Relaxed structures: RhTeBr

In RhTeBr, every Rh atom was replaced by Ni, In or Ir. Each began in the structure of RhTeBr, and the atoms and the lattice relaxed within its symmetry.

RhTeBr (C2/m), relaxed in r2SCAN+D3(BJ) (VASP):
{"group": "C2/m", "cell": {"a": 13.39, "b": 3.729, "c": 6.802, "beta": 118.02}, "sites": [["Br", "4i", 0.1267, 0, 0.4596], ["Rh", "4i", 0.249, 0, 0.2476], ["Te", "4i", 0.138, 0.5, 0.9718]]}

RhTeBr (C2/m), relaxed in rev-vdW-DF2 (VASP):
{"group": "C2/m", "cell": {"a": 13.186, "b": 3.759, "c": 6.85, "beta": 118.87}, "sites": [["Br", "4i", 0.1252, 0, 0.4577], ["Rh", "4i", 0.2492, 0, 0.2483], ["Te", "4i", 0.1352, 0.5, 0.969]]}

NiTeBr (C2/m), relaxed in rev-vdW-DF2 (VASP):
{"group": "C2/m", "cell": {"a": 12.728, "b": 3.643, "c": 6.6, "beta": 118.07}, "sites": [["Br", "4i", 0.1268, 0, 0.4594], ["Ni", "4i", 0.2494, 0.5, 0.7498], ["Te", "4i", 0.129, 0.5, 0.967]]}

InTeBr (C2/m), relaxed in rev-vdW-DF2 (VASP):
{"group": "C2/m", "cell": {"a": 14.051, "b": 4.43, "c": 6.82, "beta": 113.6}, "sites": [["Br", "4i", 0.136, 0, 0.4704], ["In", "4i", 0.2075, 0, 0.1711], ["Te", "4i", 0.1029, 0.5, 0.8963]]}

IrTeBr (C2/m), relaxed in rev-vdW-DF2 (VASP):
{"group": "C2/m", "cell": {"a": 13.15, "b": 3.829, "c": 6.895, "beta": 119.58}, "sites": [["Br", "4i", 0.1287, 0, 0.463], ["Ir", "4i", 0.2476, 0, 0.2437], ["Te", "4i", 0.1333, 0.5, 0.9667]]}

InTeBr (C2/m), held on the lattice of RhTeBr, relaxed in r2SCAN+D3(BJ) (VASP):
{"group": "C2/m", "cell": {"a": 13.388, "b": 3.729, "c": 6.803, "beta": 118.01}, "sites": [["Br", "4i", 0.1288, 0, 0.4673], ["In", "4i", 0.2321, 0, 0.2062], ["Te", "4i", 0.0905, 0.5, 0.9033]]}

InTeBr (C2/m), held on the lattice of RhTeBr, relaxed in rev-vdW-DF2 (VASP):
{"group": "C2/m", "cell": {"a": 13.186, "b": 3.758, "c": 6.85, "beta": 118.87}, "sites": [["Br", "4i", 0.1268, 0, 0.4698], ["In", "4i", 0.2302, 0, 0.2041], ["Te", "4i", 0.0848, 0.5, 0.8953]]}
